Relaxed surfaces of Ba2AgPt (Amm2)

Miller indices refer to the conventional cell with roughly a = 4.8 Å, b = 4.5 Å, c = 12.2 Å. A slab's termination, or an adsorbate's site, needn't be the most stable one. Unless it was free, the lattice is the bulk crystal's, which may come from another functional.

A (001) slab (2 Ag, 4 Ba and 2 Pt atoms), relaxed in RPBE with the first 4 atoms held:
8
Lattice="4.5904 0 0 0 4.909 0 0 0 25.3253" pbc="T T F"
Ag 2.295 0 10.415
Ba 0 2.455 11.26
Ba 2.295 0 14.065
Pt 0 2.455 14.846
Ba 0 0 7.852
Pt 2.295 2.455 8.886
Ag 0 0 16.597
Ba 2.295 2.455 17.304

A (001) slab (2 Ag, 4 Ba and 2 Pt atoms), relaxed in RPBE with the first 4 atoms held:
8
Lattice="4.5904 0 0 0 4.909 0 0 0 25.3253" pbc="T T F"
Ba 0 0 6.602
Pt 2.295 2.455 7.636
Ag 2.295 0 9.165
Ba 0 2.455 10.01
Ba 2.295 0 12.851
Pt 0 2.455 13.755
Ag 0 0 15.413
Ba 2.295 2.455 16.152

A (001) slab with O added as an adsorbate (4 Ag, 8 Ba, 1 O and 4 Pt atoms), relaxed in RPBE with the first 8 atoms held:
17
Lattice="4.5904 4.909 0 -4.5904 4.909 0 0 0 25.3253" pbc="T T F"
Ba 0 0 6.602
Ba 0 4.909 6.602
Pt -2.295 2.455 7.636
Pt 2.295 2.455 7.636
Ag -2.295 4.909 9.165
Ag 2.295 4.909 9.165
Ba 0 2.455 10.01
Ba 0 7.364 10.01
Ba 2.295 4.909 12.783
Ba -2.296 4.909 12.958
Pt 0 2.454 13.518
Pt 0 7.364 13.518
Ag 0.199 4.909 15.277
Ag 4.39 4.909 15.278
O -2.294 4.909 15.515
Ba -2.297 2.606 16.128
Ba -2.297 7.212 16.128

A (001) slab with O added as an adsorbate (4 Ag, 8 Ba, 1 O and 4 Pt atoms), relaxed in RPBE with the first 8 atoms held:
17
Lattice="4.5904 4.909 0 -4.5904 4.909 0 0 0 25.3253" pbc="T T F"
Ba 0 0 6.602
Ba 0 4.909 6.602
Pt -2.295 2.455 7.636
Pt 2.295 2.455 7.636
Ag -2.295 4.909 9.165
Ag 2.295 4.909 9.165
Ba 0 2.455 10.01
Ba 0 7.364 10.01
Ba -2.322 4.894 12.776
Ba 2.322 4.894 12.776
Pt 0 2.53 13.402
Pt 0 7.447 13.598
Ag 0 5.057 15.223
Ag 0 9.642 15.328
Ba -2.032 2.385 16.346
Ba 2.032 2.385 16.346
O 0 1.422 17.006
